Relaxed point defects in HgCd5S12Li12 (P-42m)

Each is one defect in a periodic cell, named by the atoms that it adds and removes. Nearby atoms may have rearranged, and its site needn't be the most stable one. Unless it was free, the lattice is the bulk crystal's, which may come from another functional.

S in place of one Li atom (Cd20Hg4Li47S49, charge +3), loosely relaxed in r2SCAN+rVV10:
120
Lattice="11.4426 0 0 0 11.4426 0 0 0 17.602" pbc="T T T"
Cd 8.562 2.847 0.01
Cd 8.556 8.565 0.04
S 1.388 1.398 1.44
S 7.111 1.395 1.525
S 4.274 4.294 1.488
S 9.981 4.311 1.542
S 1.378 7.123 1.518
S 4.318 9.97 1.533
S 7.126 7.13 1.565
S 9.993 10.006 1.559
Cd 11.154 2.549 2.801
Cd 6.034 3.199 2.802
Cd 3.192 6.059 2.793
Cd 2.546 11.144 2.796
Cd 11.349 8.493 3.011
Cd 8.486 11.367 3.013
Cd 8.596 5.761 3.057
Cd 5.764 8.601 3.058
S 9.906 1.399 4.624
S 3.931 1.498 4.59
S 1.526 3.922 4.602
S 1.4 9.893 4.623
S 7.142 4.33 4.687
S 4.334 7.14 4.684
S 10.073 7.059 4.676
S 7.064 10.074 4.677
Li 11.322 11.315 5.738
S 2.713 2.689 5.753
Li 8.507 2.852 5.938
Li 2.856 8.496 5.941
Li 8.585 8.582 5.892
Li 11.183 2.816 5.994
Li 5.792 5.792 6.017
Li 2.82 11.165 5.989
Li 5.687 0.021 6.055
Li 5.731 2.996 6.139
Li 0.02 5.686 6.058
Li 2.987 5.713 6.125
Li 8.606 5.743 6.104
Li 11.435 8.51 6.083
Li 5.746 8.606 6.103
Li 8.515 11.435 6.084
S 1.488 1.471 7.094
S 7.105 1.46 7.391
S 10.02 4.276 7.4
S 1.461 7.103 7.39
S 7.203 7.201 7.413
S 4.28 10.016 7.401
S 10.031 10.03 7.365
S 4.448 4.449 7.547
Li 8.543 0.03 8.81
Li 8.574 2.88 8.842
Li 8.61 5.748 8.849
Li 0.03 8.543 8.809
Li 2.88 8.576 8.843
Li 5.749 8.61 8.849
Li 8.607 8.608 8.833
Li 5.737 0.026 8.868
Li 5.783 2.912 8.882
Li 3.009 3.011 8.906
Li 11.409 2.961 8.876
Li 0.026 5.738 8.867
Li 2.913 5.785 8.878
Li 5.823 5.824 8.933
Li 2.959 11.413 8.868
Li 11.258 11.26 8.983
S 10.05 1.448 10.182
S 4.292 1.459 10.208
S 1.457 4.294 10.209
S 10.043 7.174 10.216
S 7.172 10.045 10.217
S 1.446 10.053 10.181
S 7.202 4.316 10.257
S 4.314 7.204 10.258
Li 2.872 0.03 11.583
Li 8.6 0.02 11.561
Li 0.025 2.878 11.586
Li 5.74 2.891 11.578
Li 2.888 5.744 11.577
Li 8.613 5.754 11.583
Li 0.016 8.604 11.56
Li 5.749 8.62 11.582
Li 5.738 0.024 11.731
Li 8.599 2.898 11.745
Li 0.018 5.743 11.73
Li 2.893 8.604 11.746
Li 8.601 8.606 11.721
Li 0.021 0.026 11.764
Li 2.872 2.877 11.756
Li 5.744 5.75 11.763
S 1.44 1.448 12.998
S 7.168 1.449 12.977
S 4.305 4.309 12.992
S 10.042 4.313 12.992
S 1.443 7.173 12.977
S 7.177 7.183 12.998
S 4.307 10.049 12.991
S 10.028 10.033 12.984
Cd 2.854 -0.001 14.568
Cd 5.732 2.868 14.557
Cd 11.429 2.856 14.57
Cd 2.857 5.73 14.555
Cd 8.594 5.734 14.564
Cd 5.726 8.601 14.562
Cd 11.424 8.561 14.554
Cd 8.554 11.427 14.556
S 4.258 1.472 16.063
S 9.948 1.468 16.066
S 1.458 4.262 16.065
S 7.195 4.259 16.075
S 4.251 7.199 16.066
S 9.977 7.188 16.105
S 1.456 9.965 16.06
S 7.179 9.98 16.106
Hg 11.347 11.36 17.434
Hg 11.414 5.667 17.472
Hg 5.757 5.769 17.45
Hg 5.666 11.429 17.474
Cd 2.845 2.853 17.583
Cd 2.835 8.57 17.598

S in place of one Li atom (Cd20Hg4Li47S49, charge -1), loosely relaxed in r2SCAN+rVV10:
120
Lattice="11.4426 0 0 0 11.4426 0 0 0 17.602" pbc="T T T"
Cd 2.882 2.829 0.018
Hg 0.027 5.712 0
Cd 8.602 8.574 0.021
S 7.179 1.42 1.474
S 4.298 4.267 1.524
S 10.034 4.272 1.544
S 7.188 7.148 1.538
S 1.421 7.21 1.522
S 10.033 9.99 1.531
S 1.495 1.391 1.553
S 4.275 10.021 1.565
Cd 0.032 2.802 3.008
Cd 5.792 2.856 3.009
Cd 8.633 5.733 3.048
Cd 2.875 5.765 2.975
Cd 5.735 8.58 3.023
Cd 8.579 11.436 3.01
Cd 0.043 8.637 3.102
Cd 2.887 11.44 3.153
S 1.405 4.376 4.541
S 4.429 1.408 4.601
S 9.975 1.429 4.607
S 7.182 4.3 4.612
S 4.307 7.133 4.593
S 10.038 7.167 4.638
S 7.206 9.973 4.589
S 1.427 10.064 4.722
Li 3.112 3.068 5.603
Li 11.171 3.103 5.832
Li 8.524 2.832 5.93
Li 5.741 5.71 5.899
Li 0.028 5.789 5.941
Li 2.924 8.603 5.906
Li 8.594 8.562 5.933
Li 5.768 11.367 5.907
Li 0.032 0.107 6.049
Li 8.591 5.719 6.05
Li 5.791 8.521 6.011
Li 8.583 11.419 6.048
Li 5.776 2.843 6.064
Li 2.87 5.762 6.055
Li 0.017 8.63 6.106
Li 2.905 0.013 6.381
S 1.463 2.016 6.823
S 4.435 9.898 7.313
S 7.149 1.416 7.392
S 4.354 4.314 7.355
S 9.959 4.302 7.405
S 7.176 7.118 7.385
S 1.44 7.155 7.402
S 9.94 9.971 7.423
S 1.604 0.545 8.331
Li 0.049 2.699 8.721
Li 2.921 2.686 8.772
Li 8.577 2.846 8.828
Li 5.766 2.888 8.829
Li 0.01 5.649 8.804
Li 2.875 5.701 8.79
Li 5.73 5.724 8.796
Li 8.57 5.707 8.809
Li 5.729 8.549 8.775
Li 11.429 8.467 8.845
Li 8.552 8.552 8.825
Li 2.847 8.769 8.797
Li 5.55 11.435 8.809
Li 8.455 11.429 8.816
Li 11.123 11.117 9.136
S 1.45 4.231 10.18
S 7.176 4.31 10.233
S 4.276 7.138 10.211
S 9.986 7.088 10.229
S 7.126 9.985 10.235
S 9.925 1.393 10.264
S 4.47 1.552 10.301
S 1.277 9.803 10.386
Li 2.763 0.093 10.974
Li 0.012 2.804 11.49
Li 2.86 5.69 11.538
Li 5.688 8.571 11.529
Li 5.807 2.913 11.613
Li 8.584 5.696 11.567
Li 11.344 8.446 11.649
Li 8.537 11.403 11.591
Li 5.704 0.04 11.73
Li 8.587 2.829 11.729
Li 2.943 2.858 11.69
Li 0.015 5.644 11.677
Li 5.714 5.734 11.686
Li 8.539 8.557 11.701
Li 2.807 8.54 11.753
Li 11.438 11.351 11.835
S 1.452 1.433 12.914
S 4.297 9.979 12.94
S 7.17 1.42 13.049
S 4.314 4.312 13.015
S 10.022 4.263 12.984
S 1.406 7.064 13.026
S 7.145 7.125 12.992
S 9.955 9.95 13.048
Cd 2.879 11.433 14.442
Cd 0.057 2.847 14.528
Cd 5.719 8.6 14.539
Cd 5.706 2.846 14.594
Cd 2.883 5.706 14.605
Cd 8.596 5.709 14.557
Cd 0.014 8.549 14.595
Cd 8.586 11.434 14.626
S 1.485 10.006 16.03
S 4.241 1.416 16.061
S 10.058 1.444 16.073
S 1.469 4.244 16.107
S 7.18 4.264 16.08
S 9.993 7.148 16.102
S 4.293 7.18 16.094
S 7.167 9.967 16.112
Cd 8.628 2.858 17.586
Hg 5.737 5.719 17.587
Cd 2.875 8.613 17.6
Hg 0.043 11.412 17.584
Hg 5.687 11.427 17.581

S in place of one Li atom (Cd20Hg4Li47S49, charge +2, atomic moments summing to 0.7 μB), relaxed in r2SCAN+rVV10:
120
Lattice="11.4426 0 0 0 11.4426 0 0 0 17.602" pbc="T T T"
Cd 8.57 2.857 -0.002
Cd 2.855 8.575 -0.002
Cd 8.576 8.578 0.038
S 1.389 1.394 1.445
S 4.317 4.322 1.445
S 7.164 1.4 1.541
S 9.981 4.311 1.538
S 1.397 7.167 1.538
S 4.311 9.98 1.54
S 7.142 7.147 1.557
S 10.008 10.013 1.559
Cd 11.177 2.589 2.84
Cd 5.974 3.13 2.845
Cd 3.126 5.979 2.843
Cd 2.588 11.181 2.842
Cd 8.595 5.761 3.055
Cd 5.759 8.596 3.055
Cd 11.396 8.562 3.054
Cd 8.559 11.399 3.054
S 4.103 1.61 4.311
S 1.597 4.116 4.304
S 9.995 1.393 4.674
S 7.16 4.325 4.676
S 10.07 7.089 4.663
S 4.323 7.161 4.675
S 1.392 9.997 4.675
S 7.087 10.072 4.663
S 2.849 2.865 5.358
Li 8.577 2.86 5.93
Li 2.859 8.579 5.93
Li 8.58 8.582 5.913
Li 5.7 0.02 6.019
Li 0.019 5.701 6.017
Li 5.781 5.782 5.996
Li 11.378 11.38 5.99
Li 11.405 2.724 6.129
Li 5.742 2.993 6.128
Li 2.993 5.745 6.129
Li 8.616 5.737 6.101
Li 11.424 8.543 6.101
Li 5.735 8.617 6.1
Li 2.724 11.409 6.13
Li 8.542 11.426 6.1
S 7.11 1.457 7.381
S 10.053 4.268 7.381
S 1.455 7.111 7.381
S 7.181 7.183 7.409
S 9.984 9.986 7.409
S 4.266 10.054 7.381
S 1.322 1.324 7.522
S 4.401 4.403 7.527
Li 8.556 0.005 8.833
Li 2.864 2.866 8.77
Li 8.584 2.865 8.836
Li 8.613 5.725 8.834
Li 0.003 8.558 8.833
Li 2.863 8.586 8.836
Li 5.723 8.615 8.833
Li 8.584 8.585 8.84
Li 5.705 0.023 8.852
Li 11.431 2.847 8.875
Li 5.74 2.886 8.875
Li 0.021 5.707 8.852
Li 2.884 5.741 8.875
Li 5.801 5.803 8.909
Li 2.845 11.433 8.875
Li 11.365 11.367 8.907
S 4.286 1.443 10.22
S 9.99 1.429 10.24
S 1.441 4.289 10.221
S 7.181 4.304 10.243
S 10.024 7.148 10.222
S 4.302 7.184 10.242
S 1.426 9.992 10.241
S 7.146 10.027 10.221
Li 2.862 0.006 11.569
Li 8.571 0.001 11.572
Li 0.004 2.864 11.57
Li 5.725 2.871 11.568
Li 2.868 5.728 11.569
Li 8.601 5.733 11.572
Li -0.001 8.573 11.572
Li 5.732 8.603 11.572
Li 5.716 0.016 11.713
Li 11.44 0 11.744
Li 2.864 2.866 11.704
Li 8.587 2.868 11.74
Li 0.013 5.719 11.716
Li 5.732 5.734 11.747
Li 2.866 8.588 11.74
Li 8.587 8.589 11.711
S 1.434 1.436 12.987
S 7.143 1.433 12.989
S 4.293 4.295 12.986
S 10.027 4.3 12.991
S 1.431 7.147 12.99
S 7.164 7.167 12.995
S 4.299 10.03 12.99
S 10.007 10.01 12.995
Cd 2.856 0.001 14.559
Cd -0.001 2.856 14.559
Cd 5.711 2.859 14.558
Cd 2.856 5.712 14.559
Cd 8.601 5.734 14.56
Cd 5.729 8.603 14.559
Cd 11.425 8.557 14.558
Cd 8.553 11.428 14.558
S 4.258 1.458 16.079
S 9.961 1.46 16.063
S 1.457 4.256 16.082
S 7.192 4.258 16.059
S 4.255 7.195 16.061
S 9.981 7.178 16.11
S 1.458 9.965 16.061
S 7.175 9.982 16.112
Hg 5.696 0.004 17.527
Hg 0.004 5.696 17.523
Hg 5.789 5.793 17.453
Hg 11.36 11.363 17.451
Cd 2.857 2.854 17.598

S in place of one Hg atom (Cd20Hg3Li48S49, charge +2), relaxed in r2SCAN+rVV10:
120
Lattice="11.4426 0 0 0 11.4426 0 0 0 17.602" pbc="T T T"
Hg 5.816 0.021 0
Hg 0.026 5.809 0.001
Cd 8.604 2.859 0.079
Cd 2.861 8.601 0.083
Cd 8.577 8.576 0.1
S 1.246 1.245 1.101
S 4.223 4.225 1.516
S 10.047 4.316 1.502
S 7.11 7.11 1.524
S 4.317 10.048 1.501
S 7.193 1.432 1.561
S 1.429 7.195 1.561
S 9.949 9.95 1.638
Cd 5.715 2.856 3.035
Cd 2.855 5.717 3.035
Cd 8.561 5.712 3.043
Cd 5.712 8.561 3.043
Cd 11.312 2.869 3.066
Cd 11.373 8.546 3.09
Cd 2.87 11.312 3.067
Cd 8.546 11.374 3.089
S 4.222 1.419 4.554
S 10.012 1.394 4.623
S 1.42 4.221 4.553
S 7.139 4.267 4.61
S 4.268 7.138 4.61
S 9.988 7.095 4.649
S 1.396 10.011 4.623
S 7.097 9.988 4.648
Li 2.842 2.842 5.91
Li 8.573 2.842 5.904
Li 5.712 5.711 5.9
Li 11.44 5.674 5.896
Li 2.843 8.572 5.904
Li 8.555 8.554 5.91
Li 5.675 11.439 5.896
Li 11.429 11.428 5.936
Li 5.708 2.856 6.042
Li 2.857 5.706 6.042
Li 11.435 2.833 6.064
Li 8.563 5.696 6.07
Li 11.408 8.543 6.065
Li 5.696 8.562 6.07
Li 2.834 11.434 6.065
Li 8.545 11.406 6.064
S 1.428 1.427 7.398
S 7.132 1.421 7.373
S 4.278 4.277 7.378
S 10.01 4.274 7.387
S 1.422 7.131 7.374
S 7.137 7.136 7.398
S 4.275 10.009 7.387
S 9.999 9.998 7.388
Li 2.864 0 8.795
Li 0 2.863 8.794
Li 2.861 2.86 8.806
Li 5.72 2.856 8.795
Li 8.573 2.855 8.786
Li 2.856 5.719 8.795
Li 5.714 5.713 8.8
Li 8.582 5.715 8.805
Li 11.436 5.717 8.8
Li 2.855 8.572 8.786
Li 5.716 8.581 8.805
Li 8.573 8.573 8.805
Li 11.438 8.573 8.792
Li 5.718 11.435 8.8
Li 8.573 11.437 8.792
Li 11.436 11.435 8.787
S 4.306 1.43 10.232
S 10.01 1.431 10.204
S 1.43 4.305 10.232
S 7.154 4.286 10.227
S 4.286 7.154 10.227
S 10.015 7.152 10.233
S 1.432 10.009 10.204
S 7.152 10.014 10.234
Li 8.587 0.017 11.525
Li 5.73 2.867 11.543
Li 11.425 2.876 11.503
Li 2.867 5.73 11.544
Li 8.573 5.729 11.544
Li 0.017 8.587 11.525
Li 5.729 8.573 11.544
Li 2.876 11.425 11.503
Li 0.008 0.008 11.641
Li 5.741 0.001 11.723
Li 2.872 2.871 11.679
Li 8.592 2.86 11.686
Li 0.002 5.742 11.722
Li 5.725 5.725 11.701
Li 2.86 8.593 11.686
Li 8.589 8.589 11.707
S 1.427 1.427 12.941
S 7.21 1.43 13.037
S 4.295 4.295 13.002
S 10.008 4.284 13.008
S 1.43 7.211 13.038
S 7.156 7.156 13.009
S 4.283 10.008 13.01
S 10.05 10.05 12.983
Cd 2.983 0.154 14.464
Cd 0.15 2.98 14.464
Cd 5.772 2.909 14.551
Cd 2.909 5.772 14.552
Cd 8.604 5.754 14.579
Cd 5.754 8.604 14.579
Cd 11.381 8.589 14.557
Cd 8.591 11.384 14.558
S 4.365 1.446 16.067
S 7.236 4.255 16.104
S 1.448 4.36 16.066
S 4.254 7.238 16.104
S 10.002 7.213 16.106
S 7.216 9.999 16.104
S 10.321 1.37 16.169
S 1.366 10.328 16.176
S 0.07 0.068 17.427
Cd 2.918 2.915 17.455
Hg 5.682 5.682 17.588

S in place of one Hg atom (Cd20Hg3Li48S49, charge +1, atomic moments summing to 0.7 μB), relaxed in r2SCAN+rVV10:
120
Lattice="11.4426 0 0 0 11.4426 0 0 0 17.602" pbc="T T T"
Hg 5.719 -0.001 0.004
Hg 0.001 5.716 0.002
Cd 2.826 2.822 0.114
Cd 8.624 2.816 0.082
Cd 2.818 8.622 0.087
Cd 8.623 8.62 0.112
S 7.174 1.406 1.543
S 4.297 4.299 1.53
S 10.039 4.262 1.542
S 7.152 7.144 1.53
S 1.402 7.174 1.543
S 4.27 10.032 1.544
S 1.417 1.408 1.58
S 10.036 10.038 1.572
Cd 5.728 2.865 3.043
Cd 2.863 5.73 3.043
Cd 8.586 5.713 3.043
Cd 5.721 8.577 3.043
Cd 2.841 0.022 3.079
Cd 0.03 2.831 3.077
Cd 11.42 8.614 3.076
Cd 8.611 11.421 3.075
S 4.309 1.436 4.634
S 1.437 4.306 4.633
S 7.157 4.289 4.626
S 10.01 7.138 4.632
S 4.29 7.155 4.626
S 7.14 10.009 4.632
S 10.007 1.438 4.654
S 1.44 10.005 4.655
Li 0.002 0.001 5.906
Li 5.725 0.001 5.914
Li 2.87 2.869 5.901
Li 8.581 2.864 5.917
Li 0.002 5.722 5.914
Li 5.724 5.722 5.903
Li 2.866 8.58 5.918
Li 8.578 8.576 5.901
Li 2.869 0.001 6.057
Li 8.579 0.002 6.056
Li 0.001 2.867 6.056
Li 5.727 2.864 6.056
Li 2.866 5.725 6.056
Li 8.582 5.72 6.055
Li 0.004 8.577 6.056
Li 5.721 8.581 6.056
S 1.437 1.436 7.392
S 7.151 1.431 7.4
S 4.297 4.296 7.4
S 10.012 4.294 7.4
S 1.433 7.15 7.4
S 7.148 7.148 7.399
S 4.294 10.012 7.4
S 10.008 10.007 7.392
Li 0.001 0 8.777
Li 2.863 0.003 8.786
Li 5.722 0 8.796
Li 0.004 2.863 8.786
Li 2.865 2.865 8.79
Li 5.725 2.862 8.801
Li 8.581 2.862 8.795
Li 0 5.721 8.796
Li 2.863 5.725 8.801
Li 5.721 5.722 8.805
Li 8.58 5.718 8.8
Li 2.862 8.581 8.796
Li 5.718 8.58 8.801
Li 8.579 8.578 8.789
Li 11.439 8.579 8.786
Li 8.58 11.439 8.786
S 4.297 1.432 10.221
S 10.01 1.431 10.205
S 1.432 4.298 10.221
S 7.153 4.288 10.234
S 10.009 7.144 10.221
S 4.288 7.154 10.234
S 1.431 10.01 10.206
S 7.144 10.01 10.221
Li 8.573 0.012 11.504
Li 5.717 2.865 11.547
Li 11.43 2.868 11.504
Li 2.863 5.719 11.548
Li 8.575 5.723 11.547
Li 0.01 8.573 11.505
Li 5.721 8.578 11.547
Li 2.866 11.431 11.505
Li 11.441 0 11.65
Li 5.719 0 11.696
Li 2.869 2.871 11.67
Li 8.585 2.855 11.695
Li 5.719 5.721 11.708
Li 11.441 5.721 11.696
Li 2.853 8.587 11.696
Li 8.57 8.571 11.669
S 1.428 1.43 12.928
S 10.01 10.011 12.928
S 7.159 1.429 13.002
S 4.288 4.29 13.003
S 10.011 4.282 13.001
S 1.428 7.16 13.004
S 7.15 7.152 13.003
S 4.28 10.013 13.003
Cd 2.961 0.143 14.484
Cd 0.141 2.964 14.481
Cd 11.293 8.475 14.483
Cd 8.467 11.289 14.48
Cd 5.72 2.867 14.58
Cd 2.865 5.719 14.58
Cd 8.57 5.719 14.578
Cd 5.714 8.569 14.58
S 10.187 1.245 15.941
S 1.243 10.195 15.948
S 4.273 1.473 16.116
S 7.228 4.212 16.104
S 1.474 4.268 16.116
S 4.21 7.226 16.106
S 9.965 7.165 16.117
S 7.165 9.961 16.118
S 0.002 0.009 17.067
Hg 5.725 5.723 17.581

S in place of one Cd atom (Cd19Hg4Li48S49, charge +2), loosely relaxed in r2SCAN+rVV10:
120
Lattice="11.4426 0 0 0 11.4426 0 0 0 17.602" pbc="T T T"
Cd 8.532 8.554 0.048
Cd 2.913 8.608 0.051
S 7.152 1.445 1.551
S 1.15 1.675 1.586
S 10.309 4.059 1.584
S 4.293 4.278 1.558
S 7.203 7.065 1.583
S 1.455 7.172 1.568
S 9.987 9.991 1.58
S 4.24 10.1 1.577
S 0.002 2.865 2.781
Cd 5.718 8.58 3.024
Cd 8.549 0.01 3.087
Cd 2.804 0.054 3.105
Cd 5.723 2.857 3.066
Cd 2.89 5.722 3.072
Cd 8.639 5.658 3.106
Cd 0.003 8.576 3.076
S 9.977 1.386 4.643
S 4.267 1.452 4.621
S 1.45 4.321 4.619
S 7.172 4.267 4.621
S 10.03 7.13 4.622
S 4.303 7.168 4.621
S 1.409 10.031 4.622
S 7.134 9.989 4.624
Li 8.581 2.843 5.931
Li 2.852 2.871 5.927
Li 0.005 5.716 5.931
Li 5.74 5.725 5.905
Li 2.865 8.601 5.907
Li 8.574 8.559 5.912
Li 5.7 11.434 5.905
Li 11.429 11.438 5.936
Li 11.434 2.852 5.996
Li 2.853 0.008 6.091
Li 5.718 2.857 6.074
Li 8.585 5.708 6.092
Li 2.917 5.781 6.085
Li 5.72 8.58 6.073
Li 11.44 8.579 6.078
Li 8.528 11.384 6.088
S 1.42 1.437 7.38
S 7.142 1.421 7.384
S 4.29 4.296 7.378
S 10.019 4.281 7.38
S 7.153 7.145 7.39
S 1.434 7.152 7.381
S 4.285 10.014 7.389
S 10.005 10.002 7.388
Li 2.853 0.004 8.807
Li 11.438 0 8.804
Li 2.857 2.859 8.803
Li 5.719 2.859 8.809
Li 8.581 2.857 8.803
Li 11.441 2.859 8.783
Li 0 5.716 8.804
Li 2.859 5.72 8.81
Li 5.722 5.723 8.807
Li 8.585 5.714 8.808
Li 2.863 8.583 8.807
Li 5.719 8.58 8.81
Li 8.576 8.575 8.811
Li 11.44 8.578 8.809
Li 5.715 11.437 8.808
Li 8.578 11.439 8.812
S 4.289 1.431 10.215
S 10.006 1.427 10.214
S 1.434 4.291 10.214
S 7.149 4.287 10.214
S 10.012 7.149 10.216
S 4.29 7.15 10.222
S 1.427 10.009 10.214
S 7.148 10.01 10.224
Li 8.576 0.002 11.538
Li 5.721 2.858 11.543
Li 11.441 2.859 11.509
Li 2.863 5.717 11.537
Li 8.575 5.725 11.531
Li 5.719 8.58 11.547
Li 11.441 8.581 11.533
Li 2.864 11.435 11.53
Li 5.714 0 11.701
Li 2.867 2.862 11.695
Li 8.574 2.856 11.695
Li 0.002 5.722 11.69
Li 5.726 5.719 11.698
Li 2.859 8.583 11.701
Li 8.58 8.579 11.703
Li 11.437 11.439 11.688
S 1.432 1.424 12.966
S 7.135 1.435 13.002
S 4.31 4.282 12.997
S 10.008 4.293 12.969
S 7.151 7.148 13
S 1.428 7.15 12.993
S 4.288 10.013 13.001
S 10.012 10.014 12.992
Cd 2.869 0.028 14.539
Cd 0.001 2.862 14.492
Cd 2.906 5.747 14.534
Cd 8.576 5.694 14.54
Cd 0.002 8.585 14.54
Cd 8.538 11.417 14.537
Cd 5.725 2.862 14.594
Cd 5.722 8.584 14.564
S 10.002 1.462 16.031
S 1.433 4.269 16.031
S 4.244 1.45 16.132
S 7.217 4.256 16.133
S 4.273 7.191 16.112
S 9.962 7.182 16.085
S 1.499 9.974 16.084
S 7.167 9.987 16.11
Hg 0.28 6.009 17.357
Hg 11.172 11.15 17.361
Cd 8.54 2.73 17.568
Cd 2.911 2.991 17.558
Hg 5.719 5.729 17.569
Hg 5.728 11.432 17.573

S in place of one Cd atom (Cd19Hg4Li48S49, charge +1, atomic moments summing to 0.7 μB), loosely relaxed in r2SCAN+rVV10:
120
Lattice="11.4426 0 0 0 11.4426 0 0 0 17.602" pbc="T T T"
Hg 5.717 5.726 -0.002
Hg 5.727 11.435 0.001
Cd 2.908 8.611 0.058
Cd 8.536 8.55 0.059
S 1.171 1.627 1.407
S 10.272 4.094 1.406
S 7.163 1.426 1.562
S 4.279 4.295 1.564
S 7.21 7.061 1.593
S 1.48 7.172 1.583
S 9.962 9.991 1.587
S 4.232 10.099 1.589
S 0.001 2.861 2.573
Cd 5.72 8.58 3.033
Cd 8.594 0.048 3.131
Cd 2.76 0.099 3.078
Cd 5.72 2.859 3.058
Cd 8.682 5.616 3.079
Cd 2.846 5.673 3.129
Cd -0.001 8.579 3.072
S 4.261 1.449 4.616
S 7.179 4.269 4.616
S 10.028 7.124 4.619
S 4.306 7.17 4.621
S 1.411 10.037 4.618
S 7.134 9.991 4.621
S 9.954 1.365 4.739
S 1.487 4.354 4.739
Li 8.577 2.831 5.948
Li 2.862 2.887 5.948
Li 11.441 2.859 5.922
Li 5.736 5.727 5.902
Li 2.867 8.597 5.905
Li 8.573 8.564 5.906
Li 5.704 11.433 5.902
Li 0.023 5.727 5.951
Li 11.416 11.434 5.951
Li 2.85 0.011 6.081
Li 5.72 2.858 6.076
Li 8.589 5.706 6.082
Li 2.891 5.755 6.098
Li 5.72 8.58 6.062
Li 11.441 8.58 6.081
Li 8.55 11.407 6.098
S 1.428 1.429 7.393
S 7.122 1.42 7.411
S 4.317 4.298 7.411
S 10.012 4.289 7.393
S 7.155 7.145 7.396
S 1.438 7.178 7.414
S 4.285 10.016 7.396
S 10.003 9.982 7.415
Li 2.851 0.006 8.807
Li 2.86 2.859 8.803
Li 5.72 2.859 8.818
Li 8.58 2.858 8.803
Li 11.441 2.859 8.76
Li 0 5.72 8.804
Li 2.866 5.726 8.81
Li 5.731 5.721 8.811
Li 8.589 5.711 8.807
Li 2.862 8.592 8.812
Li 5.72 8.58 8.804
Li 8.578 8.568 8.812
Li 11.441 8.58 8.82
Li 5.708 11.439 8.811
Li 8.573 11.435 8.811
Li 11.44 11.44 8.804
S 4.286 1.429 10.227
S 10.006 1.426 10.215
S 1.434 4.292 10.215
S 7.154 4.288 10.227
S 10.012 7.146 10.228
S 4.294 7.154 10.228
S 1.429 10.014 10.228
S 7.146 10.006 10.228
Li 8.576 -0.001 11.537
Li 5.72 2.859 11.545
Li 11.441 2.859 11.51
Li 2.863 5.718 11.536
Li 8.579 5.722 11.54
Li 11.441 8.58 11.54
Li 2.861 11.438 11.54
Li 5.72 8.58 11.551
Li 2.863 2.863 11.696
Li 8.577 2.855 11.696
Li 0.004 5.72 11.692
Li 5.728 5.72 11.699
Li 2.86 8.585 11.703
Li 8.58 8.575 11.703
Li 5.712 11.44 11.699
Li 11.436 11.44 11.692
S 1.43 1.426 12.973
S 7.135 1.43 12.991
S 4.306 4.287 12.991
S 10.01 4.292 12.973
S 7.15 7.148 13.003
S 1.43 7.151 12.989
S 4.29 10.012 13.003
S 10.01 10.009 12.99
Cd 2.864 0.023 14.545
Cd 0 2.861 14.507
Cd 8.579 5.697 14.545
Cd 2.91 5.755 14.529
Cd 0.001 8.582 14.543
Cd 8.534 11.41 14.53
Cd 5.722 2.86 14.574
Cd 5.721 8.583 14.564
S 9.991 1.438 16.011
S 1.452 4.286 16.009
S 4.265 1.442 16.105
S 7.184 4.273 16.105
S 4.279 7.18 16.109
S 9.966 7.181 16.078
S 1.482 9.978 16.079
S 7.161 9.987 16.109
Hg 0.258 5.983 17.399
Hg 11.185 11.176 17.4
Cd 8.52 2.737 17.555
Cd 2.925 2.981 17.553
